Relaxed structures from a DFT study of Ti on Si's site at the Si core of the Frank partial of vacancy type in SiC (P63mc)

They can include metastable forms and reference structures, such as a clean host or a free molecule. Learned potentials proposed many of the starting structures, and made any amorphous part.

The defect in the perfect supercell (C384Si383Ti, charge -2, net moment 1.5 μB), relaxed in r2SCAN:
768
Lattice="15.992 -20.1532 0 15.992 20.1532 0 0 0 12.3107" pbc="T T T"
Si 17.768 -17.632 0.001
C 17.768 -15.734 0.001
Si 15.99 -15.115 0
C 10.661 -13.227 0.001
C 15.991 -13.224 0
C 21.324 -13.225 -0.001
Si 14.215 -12.596 0
Si 19.546 -12.596 0
C 10.662 -8.19 0
C 15.992 -8.189 0
C 21.322 -8.189 0
Si 7.109 -7.558 0
Si 12.439 -7.558 0
Si 17.768 -7.558 0.001
Si 23.099 -7.559 0.001
C 7.114 -5.665 0.001
C 12.44 -5.664 0.002
C 17.768 -5.664 0.003
C 23.096 -5.664 0.003
Si 5.335 -5.038 0.002
Si 10.663 -5.04 0.001
Si 15.992 -5.04 0.002
Si 21.321 -5.04 0.002
Si 26.652 -5.039 0.002
C 10.667 -3.152 0
C 15.993 -3.151 0.001
C 21.32 -3.151 0.001
C 26.646 -3.151 0
Si 3.578 -2.528 0.003
Si 14.217 -2.52 0
Si 19.545 -2.52 0.001
Si 24.874 -2.521 0.001
C 3.566 -0.623 -0.001
Si 0.012 0.017 -0.001
Si 21.323 -0.002 -0.001
Si 26.655 -0.003 -0.001
C 5.337 1.89 0
C 10.664 1.887 0
C 15.993 1.886 0
C 21.322 1.887 0
C 26.652 1.887 0
Si 7.11 2.518 -0.001
Si 12.439 2.517 0
Si 17.769 2.518 0.001
Si 23.1 2.518 0.001
Si 28.432 2.517 0.001
C 7.109 4.414 0.002
C 12.438 4.412 0.002
C 17.768 4.412 0.003
C 23.098 4.412 0.003
C 28.429 4.414 0.002
Si 5.332 5.04 0.001
Si 10.661 5.036 0.002
Si 15.991 5.036 0.002
Si 21.322 5.037 0.002
Si 26.653 5.036 0.002
C 10.661 6.924 0.001
C 15.992 6.923 0.001
C 21.323 6.925 0.001
Si 8.884 7.556 0
Si 14.215 7.555 0
Si 19.546 7.557 0
Si 24.877 7.556 0
Si 15.993 10.075 -0.001
C 10.659 11.962 0
Si 12.438 12.594 0
Si 17.769 12.598 0.001
C 12.434 14.487 0.001
C 17.768 14.488 0.002
Si 15.104 -17.631 1.539
C 15.101 -15.733 1.541
Si 13.326 -15.115 1.541
Si 18.657 -15.115 1.54
C 13.325 -13.225 1.54
C 18.658 -13.225 1.539
Si 11.55 -12.596 1.539
Si 16.88 -12.596 1.539
C 11.551 -10.701 1.537
C 16.881 -10.7 1.537
C 22.212 -10.701 1.537
Si 7.997 -10.078 1.538
Si 13.327 -10.078 1.538
Si 18.658 -10.078 1.538
C 7.998 -8.191 1.539
C 13.327 -8.189 1.539
C 18.657 -8.189 1.539
C 23.987 -8.19 1.539
Si 9.774 -7.558 1.539
Si 15.104 -7.558 1.539
Si 20.433 -7.558 1.539
Si 25.764 -7.558 1.539
C 9.777 -5.665 1.541
C 15.103 -5.664 1.541
C 20.432 -5.664 1.541
C 25.761 -5.665 1.541
Si 7.999 -5.04 1.54
Si 13.327 -5.04 1.541
Si 18.656 -5.04 1.541
Si 23.986 -5.04 1.541
C 2.802 -3.186 1.538
C 8.007 -3.152 1.539
C 13.329 -3.151 1.539
C 18.656 -3.151 1.54
C 23.983 -3.151 1.54
C 29.311 -3.15 1.54
Si 6.229 -2.521 1.539
Si 11.553 -2.521 1.539
Si 16.881 -2.52 1.539
Si 22.209 -2.521 1.539
Si 27.541 -2.522 1.539
C 6.227 -0.625 1.537
C 11.553 -0.626 1.537
C 16.882 -0.626 1.537
C 22.21 -0.626 1.537
C 27.541 -0.626 1.538
C 0.905 -0.463 1.537
Si 2.675 0.028 1.537
Si 7.999 -0.002 1.538
Si 13.329 -0.002 1.537
Si 18.658 -0.002 1.538
Si 23.988 -0.002 1.538
Si 29.325 -0.007 1.538
C 2.684 1.917 1.539
C 8 1.888 1.539
C 13.328 1.886 1.539
C 18.658 1.887 1.539
C 23.987 1.887 1.539
C 29.318 1.887 1.539
Si 4.45 2.53 1.539
Si 9.774 2.517 1.539
Si 15.104 2.518 1.539
Si 20.434 2.518 1.539
Si 25.766 2.517 1.54
C 4.448 4.424 1.541
C 9.773 4.412 1.541
C 15.103 4.412 1.541
C 20.433 4.412 1.541
C 25.763 4.413 1.541
Si 7.996 5.037 1.54
Si 13.326 5.036 1.541
Si 18.657 5.037 1.541
Si 23.988 5.036 1.541
C 7.996 6.926 1.539
C 13.326 6.923 1.54
C 18.657 6.924 1.54
C 23.988 6.925 1.54
Si 6.219 7.557 1.539
Si 11.549 7.555 1.539
Si 16.881 7.556 1.539
Si 22.211 7.556 1.539
C 11.55 9.449 1.537
C 16.882 9.448 1.537
C 22.213 9.45 1.537
Si 7.996 10.075 1.538
Si 13.327 10.074 1.538
Si 18.658 10.077 1.538
C 13.324 11.96 1.539
C 18.659 11.962 1.539
Si 15.102 12.595 1.539
Si 20.439 12.591 1.539
C 15.099 14.483 1.541
C 20.449 14.473 1.541
Si 13.327 15.116 1.54
Si 18.672 15.12 1.539
Ti 16.867 17.659 1.543
C 15.983 -18.241 3.091
Si 17.768 -17.632 3.077
C 17.768 -15.734 3.08
Si 15.99 -15.115 3.081
C 10.661 -13.227 3.078
C 15.991 -13.224 3.079
C 21.324 -13.225 3.079
Si 14.215 -12.596 3.078
Si 19.546 -12.596 3.078
C 8.886 -10.702 3.076
C 14.216 -10.7 3.076
C 19.547 -10.701 3.076
Si 10.662 -10.078 3.076
Si 15.993 -10.078 3.076
Si 21.323 -10.078 3.076
C 10.662 -8.19 3.078
C 15.992 -8.189 3.078
C 21.322 -8.189 3.078
Si 7.109 -7.558 3.078
Si 12.439 -7.558 3.078
Si 17.768 -7.558 3.078
Si 23.099 -7.558 3.078
C 7.114 -5.666 3.081
C 12.44 -5.664 3.08
C 17.768 -5.664 3.08
C 23.096 -5.664 3.08
Si 5.335 -5.038 3.078
Si 10.663 -5.04 3.08
Si 15.992 -5.04 3.08
Si 21.321 -5.04 3.08
Si 26.652 -5.039 3.08
C 5.362 -3.15 3.091
C 10.667 -3.152 3.079
C 15.993 -3.151 3.078
C 21.32 -3.151 3.078
C 26.646 -3.151 3.079
Si 3.578 -2.527 3.075
Si 8.889 -2.521 3.079
Si 14.217 -2.52 3.078
Si 19.545 -2.52 3.078
Si 24.874 -2.521 3.078
C 3.566 -0.623 3.076
C 8.89 -0.626 3.077
C 14.218 -0.626 3.076
C 19.546 -0.626 3.076
C 24.875 -0.626 3.076
C 30.21 -0.624 3.079
Si 0.012 0.016 3.076
Si 5.335 -0.002 3.077
Si 10.664 -0.002 3.076
Si 15.993 -0.002 3.076
Si 21.323 -0.002 3.076
Si 26.655 -0.003 3.077
C 5.337 1.89 3.078
C 10.664 1.887 3.078
C 15.993 1.886 3.078
C 21.322 1.887 3.078
C 26.652 1.887 3.078
Si 7.11 2.518 3.079
Si 12.439 2.517 3.078
Si 17.769 2.518 3.078
Si 23.1 2.518 3.078
Si 28.432 2.517 3.078
C 7.109 4.414 3.08
C 12.438 4.412 3.08
C 17.768 4.412 3.08
C 23.098 4.412 3.08
C 28.429 4.414 3.08
Si 5.332 5.04 3.08
Si 10.661 5.036 3.079
Si 15.991 5.036 3.08
Si 21.322 5.037 3.08
Si 26.653 5.036 3.08
C 10.661 6.924 3.078
C 15.992 6.923 3.078
C 21.323 6.925 3.079
Si 8.884 7.556 3.078
Si 14.215 7.555 3.078
Si 19.546 7.557 3.078
Si 24.877 7.556 3.078
C 14.216 9.448 3.076
C 19.547 9.45 3.076
C 8.884 9.45 3.076
Si 10.661 10.075 3.076
Si 15.993 10.075 3.076
Si 21.324 10.074 3.077
C 10.659 11.962 3.078
C 15.991 11.96 3.079
C 21.326 11.959 3.079
Si 12.438 12.594 3.078
Si 17.769 12.598 3.077
C 12.434 14.487 3.08
C 17.767 14.489 3.078
Si 15.978 15.104 3.098
Si 14.2 17.625 3.099
C 15.912 16.946 3.194
Si 15.1 -17.625 4.621
C 15.099 -15.73 4.623
Si 13.324 -15.114 4.62
Si 18.656 -15.116 4.618
C 13.325 -13.225 4.617
C 18.657 -13.226 4.618
Si 11.549 -12.596 4.617
Si 16.88 -12.596 4.617
C 11.551 -10.701 4.615
C 16.882 -10.7 4.615
C 22.212 -10.701 4.615
Si 7.997 -10.078 4.616
Si 13.328 -10.078 4.615
Si 18.658 -10.078 4.615
C 7.998 -8.19 4.617
C 13.327 -8.189 4.617
C 18.657 -8.189 4.617
C 23.986 -8.19 4.617
Si 9.774 -7.558 4.617
Si 15.104 -7.558 4.617
Si 20.433 -7.558 4.617
Si 25.764 -7.559 4.617
C 9.776 -5.664 4.619
C 15.104 -5.664 4.619
C 20.431 -5.664 4.619
C 25.76 -5.665 4.619
Si 7.999 -5.039 4.619
Si 13.327 -5.04 4.619
Si 18.656 -5.04 4.618
Si 23.985 -5.04 4.618
C 8.01 -3.151 4.622
C 13.33 -3.151 4.617
C 18.656 -3.151 4.617
C 23.982 -3.151 4.617
C 29.286 -3.154 4.633
C 2.666 -3.15 4.616
Si 6.233 -2.52 4.621
Si 11.553 -2.521 4.617
Si 16.881 -2.52 4.616
Si 22.208 -2.521 4.617
Si 27.528 -2.522 4.624
C 0.889 -0.628 4.616
C 6.228 -0.624 4.618
C 11.554 -0.626 4.615
C 16.882 -0.626 4.614
C 22.21 -0.626 4.615
C 27.538 -0.625 4.617
Si 2.666 -0.007 4.61
Si 8 -0.002 4.616
Si 13.329 -0.002 4.615
Si 18.658 -0.002 4.615
Si 23.988 -0.002 4.615
Si 29.321 -0.003 4.614
C 2.666 1.887 4.616
C 8 1.888 4.617
C 13.328 1.886 4.616
C 18.657 1.887 4.617
C 23.987 1.887 4.617
C 29.316 1.89 4.619
Si 4.441 2.517 4.615
Si 9.774 2.518 4.617
Si 15.104 2.517 4.617
Si 20.434 2.518 4.617
Si 25.765 2.517 4.617
C 4.441 4.414 4.618
C 9.773 4.412 4.619
C 15.103 4.412 4.619
C 20.433 4.412 4.619
C 25.763 4.413 4.619
Si 7.996 5.036 4.619
Si 13.326 5.036 4.618
Si 18.657 5.037 4.619
Si 23.987 5.036 4.619
C 7.996 6.925 4.617
C 13.326 6.923 4.617
C 18.657 6.924 4.617
C 23.988 6.925 4.617
Si 6.219 7.557 4.617
Si 11.549 7.554 4.617
Si 16.881 7.556 4.617
Si 22.211 7.556 4.617
C 11.548 9.447 4.615
C 16.882 9.448 4.615
C 22.213 9.449 4.616
Si 7.996 10.075 4.615
Si 13.325 10.071 4.615
Si 18.658 10.076 4.615
C 13.321 11.955 4.617
C 18.658 11.962 4.617
Si 15.098 12.584 4.623
Si 20.434 12.597 4.616
C 15.089 14.462 4.633
C 20.435 14.49 4.617
Si 13.32 15.11 4.623
Si 18.654 15.118 4.614
Si 16.865 17.622 4.624
C 15.99 -18.264 6.156
Si 17.768 -17.638 6.154
C 17.767 -15.739 6.157
Si 15.99 -15.114 6.158
C 10.661 -13.227 6.156
C 15.992 -13.224 6.157
C 21.323 -13.228 6.156
Si 14.215 -12.596 6.156
Si 19.546 -12.597 6.156
C 8.886 -10.702 6.154
C 14.216 -10.701 6.154
C 19.547 -10.701 6.154
Si 10.662 -10.078 6.154
Si 15.993 -10.077 6.154
Si 21.323 -10.078 6.154
C 10.663 -8.189 6.155
C 15.992 -8.189 6.155
C 21.321 -8.189 6.155
Si 7.107 -7.557 6.155
Si 12.439 -7.558 6.156
Si 17.769 -7.558 6.156
Si 23.098 -7.559 6.156
C 7.109 -5.663 6.157
C 12.44 -5.664 6.158
C 17.768 -5.664 6.158
C 23.095 -5.665 6.157
Si 5.329 -5.038 6.156
Si 10.663 -5.039 6.158
Si 15.992 -5.04 6.157
Si 21.32 -5.04 6.157
Si 26.647 -5.04 6.159
C 5.335 -3.15 6.156
C 10.668 -3.151 6.157
C 15.993 -3.151 6.156
C 21.318 -3.151 6.156
C 26.637 -3.152 6.161
Si 3.553 -2.521 6.153
Si 8.891 -2.52 6.157
Si 14.218 -2.52 6.155
Si 19.544 -2.52 6.155
Si 24.868 -2.521 6.158
C 3.557 -0.625 6.154
C 8.891 -0.625 6.155
C 14.218 -0.626 6.153
C 19.546 -0.626 6.154
C 24.873 -0.625 6.155
C 30.206 -0.627 6.155
Si 0.002 -0.004 6.152
Si 5.332 -0.003 6.154
Si 10.665 -0.002 6.154
Si 15.994 -0.002 6.154
Si 21.322 -0.002 6.154
Si 26.653 -0.003 6.155
C 5.332 1.888 6.155
C 10.664 1.887 6.155
C 15.993 1.886 6.155
C 21.322 1.887 6.155
C 26.651 1.888 6.156
Si 7.107 2.517 6.155
Si 12.439 2.518 6.156
Si 17.769 2.518 6.156
Si 23.099 2.518 6.156
Si 28.429 2.517 6.156
C 7.107 4.413 6.157
C 12.438 4.412 6.158
C 17.768 4.412 6.158
C 23.098 4.413 6.158
C 28.427 4.414 6.158
Si 5.329 5.036 6.157
Si 10.661 5.036 6.157
Si 15.991 5.036 6.157
Si 21.322 5.037 6.157
Si 26.652 5.037 6.158
C 10.661 6.924 6.156
C 15.992 6.923 6.156
C 21.322 6.925 6.156
Si 8.884 7.556 6.156
Si 14.215 7.555 6.156
Si 19.546 7.557 6.156
Si 24.876 7.557 6.156
C 8.884 9.45 6.154
C 14.216 9.447 6.154
C 19.547 9.45 6.154
Si 10.661 10.074 6.154
Si 15.994 10.072 6.155
Si 21.323 10.076 6.154
C 10.658 11.961 6.156
C 15.992 11.955 6.158
C 21.323 11.964 6.155
Si 12.435 12.592 6.156
Si 17.767 12.595 6.155
C 12.428 14.484 6.16
C 17.766 14.488 6.156
Si 15.985 15.111 6.158
C 15.988 16.998 6.173
Si 14.21 17.628 6.157
Si 15.103 -17.636 7.695
C 15.101 -15.738 7.696
Si 13.325 -15.117 7.696
Si 18.655 -15.118 7.696
C 13.326 -13.227 7.695
C 18.657 -13.227 7.695
Si 11.55 -12.597 7.695
Si 16.881 -12.595 7.694
C 11.551 -10.702 7.692
C 16.882 -10.7 7.692
C 22.211 -10.703 7.693
Si 7.997 -10.077 7.693
Si 13.328 -10.078 7.693
Si 18.658 -10.077 7.693
C 7.997 -8.189 7.694
C 13.328 -8.189 7.694
C 18.657 -8.189 7.694
C 23.985 -8.191 7.694
Si 9.773 -7.558 7.694
Si 15.104 -7.558 7.695
Si 20.433 -7.558 7.695
Si 25.762 -7.56 7.695
C 9.774 -5.664 7.696
C 15.104 -5.664 7.697
C 20.432 -5.664 7.697
C 25.756 -5.666 7.696
Si 7.996 -5.039 7.696
Si 13.328 -5.04 7.696
Si 18.656 -5.04 7.696
Si 23.982 -5.04 7.696
C 2.667 -3.151 7.695
C 8.001 -3.151 7.694
C 13.331 -3.151 7.695
C 18.656 -3.151 7.695
C 23.977 -3.152 7.695
C 29.309 -3.154 7.695
Si 6.221 -2.52 7.694
Si 11.555 -2.52 7.694
Si 16.881 -2.52 7.694
Si 22.206 -2.521 7.695
Si 27.535 -2.523 7.695
C 0.889 -0.626 7.693
C 6.224 -0.625 7.693
C 11.555 -0.626 7.692
C 16.882 -0.626 7.692
C 22.209 -0.626 7.693
C 27.539 -0.626 7.693
Si 2.666 -0.004 7.693
Si 7.999 -0.003 7.693
Si 13.33 -0.002 7.693
Si 18.658 -0.002 7.693
Si 23.986 -0.002 7.693
Si 29.319 -0.004 7.693
C 2.665 1.887 7.694
C 7.998 1.887 7.694
C 13.329 1.887 7.694
C 18.658 1.887 7.694
C 23.986 1.887 7.695
C 29.317 1.888 7.694
Si 4.441 2.516 7.694
Si 9.773 2.517 7.694
Si 15.104 2.518 7.695
Si 20.434 2.518 7.695
Si 25.764 2.518 7.695
C 4.441 4.413 7.696
C 9.772 4.412 7.696
C 15.103 4.412 7.697
C 20.433 4.412 7.697
C 25.762 4.413 7.696
Si 7.995 5.035 7.696
Si 13.326 5.036 7.696
Si 18.657 5.036 7.696
Si 23.987 5.037 7.696
C 7.996 6.925 7.695
C 13.326 6.923 7.695
C 18.658 6.923 7.695
C 23.987 6.925 7.695
Si 6.219 7.556 7.694
Si 11.55 7.555 7.694
Si 16.881 7.554 7.695
Si 22.211 7.557 7.695
C 11.55 9.449 7.693
C 16.883 9.445 7.693
C 22.212 9.451 7.693
Si 7.996 10.074 7.693
Si 13.327 10.073 7.693
Si 18.658 10.076 7.693
C 13.324 11.959 7.694
C 18.657 11.963 7.694
Si 15.102 12.591 7.695
Si 20.433 12.597 7.694
C 15.097 14.483 7.696
C 20.434 14.49 7.696
Si 13.321 15.11 7.696
Si 18.653 15.115 7.696
Si 16.877 17.63 7.695
C 15.99 -18.264 9.232
Si 17.768 -17.638 9.235
C 17.767 -15.739 9.235
Si 15.99 -15.114 9.233
C 10.66 -13.227 9.234
C 15.992 -13.224 9.233
C 21.323 -13.228 9.233
Si 14.215 -12.596 9.233
Si 19.546 -12.597 9.233
C 8.886 -10.702 9.231
C 14.216 -10.701 9.231
C 19.547 -10.701 9.231
Si 10.662 -10.078 9.231
Si 15.993 -10.077 9.232
Si 21.323 -10.078 9.232
C 10.663 -8.189 9.232
C 15.992 -8.189 9.233
C 21.321 -8.189 9.233
Si 7.107 -7.557 9.233
Si 12.439 -7.558 9.233
Si 17.769 -7.558 9.233
Si 23.098 -7.559 9.234
C 7.109 -5.663 9.235
C 12.44 -5.664 9.235
C 17.768 -5.664 9.236
C 23.095 -5.665 9.236
Si 5.329 -5.038 9.236
Si 10.663 -5.039 9.234
Si 15.992 -5.04 9.235
Si 21.32 -5.04 9.236
Si 26.647 -5.04 9.233
C 5.335 -3.15 9.233
C 10.668 -3.151 9.232
C 15.993 -3.151 9.234
C 21.318 -3.151 9.234
C 26.637 -3.152 9.23
Si 3.553 -2.521 9.236
Si 8.892 -2.521 9.231
Si 14.217 -2.52 9.233
Si 19.544 -2.52 9.234
Si 24.869 -2.521 9.231
C 3.557 -0.625 9.232
C 8.891 -0.625 9.23
C 14.218 -0.626 9.231
C 19.546 -0.626 9.232
C 24.873 -0.625 9.231
C 30.206 -0.627 9.232
Si 0.002 -0.004 9.234
Si 5.332 -0.003 9.232
Si 10.665 -0.002 9.231
Si 15.994 -0.002 9.232
Si 21.322 -0.002 9.232
Si 26.653 -0.003 9.232
C 5.332 1.888 9.233
C 10.664 1.887 9.232
C 15.993 1.887 9.233
C 21.322 1.887 9.233
C 26.651 1.888 9.232
Si 7.107 2.517 9.233
Si 12.439 2.518 9.233
Si 17.769 2.518 9.233
Si 23.099 2.518 9.234
Si 28.429 2.517 9.233
C 7.107 4.413 9.235
C 12.438 4.412 9.235
C 17.768 4.412 9.236
C 23.098 4.413 9.236
C 28.427 4.414 9.235
Si 5.329 5.036 9.235
Si 10.661 5.036 9.235
Si 15.991 5.036 9.235
Si 21.322 5.037 9.235
Si 26.652 5.037 9.235
C 10.661 6.924 9.233
C 15.992 6.923 9.234
C 21.322 6.925 9.234
Si 8.884 7.556 9.233
Si 14.215 7.555 9.233
Si 19.546 7.557 9.233
Si 24.877 7.557 9.233
C 8.884 9.45 9.231
C 14.216 9.447 9.232
C 19.547 9.45 9.232
Si 10.661 10.074 9.232
Si 15.994 10.072 9.231
Si 21.323 10.076 9.232
C 10.658 11.961 9.233
C 15.992 11.955 9.23
C 21.323 11.964 9.233
Si 12.435 12.592 9.233
Si 17.767 12.595 9.234
C 12.428 14.485 9.232
C 17.766 14.488 9.235
Si 15.985 15.111 9.234
C 15.988 16.999 9.218
Si 14.21 17.629 9.232
Si 15.1 -17.625 10.768
C 15.099 -15.73 10.769
Si 13.324 -15.114 10.772
Si 18.656 -15.116 10.774
C 13.325 -13.225 10.772
C 18.658 -13.226 10.772
Si 11.549 -12.596 10.772
Si 16.881 -12.596 10.772
C 11.551 -10.701 10.77
C 16.882 -10.7 10.77
C 22.212 -10.701 10.77
Si 7.997 -10.078 10.77
Si 13.328 -10.078 10.77
Si 18.658 -10.078 10.77
C 7.998 -8.19 10.771
C 13.327 -8.189 10.772
C 18.657 -8.189 10.772
C 23.986 -8.19 10.772
Si 9.774 -7.558 10.771
Si 15.104 -7.558 10.772
Si 20.433 -7.558 10.772
Si 25.764 -7.559 10.772
C 9.776 -5.664 10.773
C 15.104 -5.664 10.774
C 20.431 -5.664 10.775
C 25.76 -5.665 10.774
Si 7.999 -5.039 10.772
Si 13.327 -5.04 10.774
Si 18.656 -5.04 10.774
Si 23.985 -5.04 10.774
C 8.01 -3.151 10.767
C 13.33 -3.151 10.772
C 18.656 -3.151 10.773
C 23.982 -3.151 10.773
C 29.287 -3.154 10.757
C 2.666 -3.15 10.773
Si 6.234 -2.52 10.767
Si 11.553 -2.521 10.771
Si 16.881 -2.52 10.772
Si 22.208 -2.521 10.773
Si 27.528 -2.522 10.766
C 0.889 -0.628 10.769
C 6.228 -0.624 10.768
C 11.554 -0.626 10.77
C 16.882 -0.626 10.77
C 22.21 -0.626 10.77
C 27.538 -0.625 10.77
Si 2.666 -0.007 10.776
Si 8 -0.002 10.769
Si 13.329 -0.002 10.77
Si 18.658 -0.002 10.771
Si 23.988 -0.002 10.771
Si 29.321 -0.003 10.773
C 2.666 1.887 10.773
C 8 1.888 10.771
C 13.328 1.886 10.772
C 18.657 1.887 10.772
C 23.987 1.887 10.772
C 29.316 1.89 10.77
Si 4.441 2.517 10.774
Si 9.774 2.518 10.771
Si 15.104 2.517 10.772
Si 20.434 2.518 10.773
Si 25.765 2.517 10.773
C 4.442 4.414 10.774
C 9.773 4.412 10.774
C 15.103 4.412 10.774
C 20.433 4.412 10.774
C 25.763 4.413 10.774
Si 7.996 5.036 10.773
Si 13.326 5.036 10.774
Si 18.657 5.037 10.774
Si 23.987 5.036 10.774
C 7.996 6.925 10.772
C 13.326 6.923 10.773
C 18.657 6.924 10.773
C 23.988 6.925 10.773
Si 6.219 7.557 10.771
Si 11.549 7.554 10.772
Si 16.881 7.556 10.772
Si 22.211 7.556 10.772
C 11.548 9.447 10.77
C 16.882 9.448 10.771
C 22.213 9.449 10.769
Si 7.996 10.075 10.77
Si 13.325 10.071 10.771
Si 18.658 10.076 10.771
C 13.321 11.955 10.771
C 18.658 11.962 10.772
Si 15.098 12.585 10.766
Si 20.434 12.597 10.773
C 15.089 14.463 10.759
C 20.435 14.49 10.774
Si 13.32 15.111 10.769
Si 18.654 15.118 10.777
Si 16.866 17.622 10.766
C 15.915 16.947 12.198
C 15.983 -18.241 12.298
C 8.886 -10.702 12.309
C 14.216 -10.701 12.309
C 19.547 -10.701 12.309
Si 10.662 -10.078 12.309
Si 15.993 -10.078 12.309
Si 21.323 -10.078 12.309
C 5.362 -3.15 12.298
Si 8.889 -2.521 12.309
C 8.89 -0.626 12.309
C 14.218 -0.626 12.309
C 19.546 -0.626 12.309
C 24.875 -0.626 12.309
C 30.21 -0.624 12.307
Si 5.335 -0.003 12.309
Si 10.664 -0.002 12.309
Si 15.993 -0.002 12.309
C 14.215 9.448 12.309
C 19.547 9.45 12.309
C 8.884 9.45 12.309
Si 10.661 10.075 12.309
Si 21.324 10.075 12.308
C 15.991 11.96 12.309
C 21.326 11.959 12.309
Si 15.979 15.105 12.294
Si 14.201 17.625 12.29
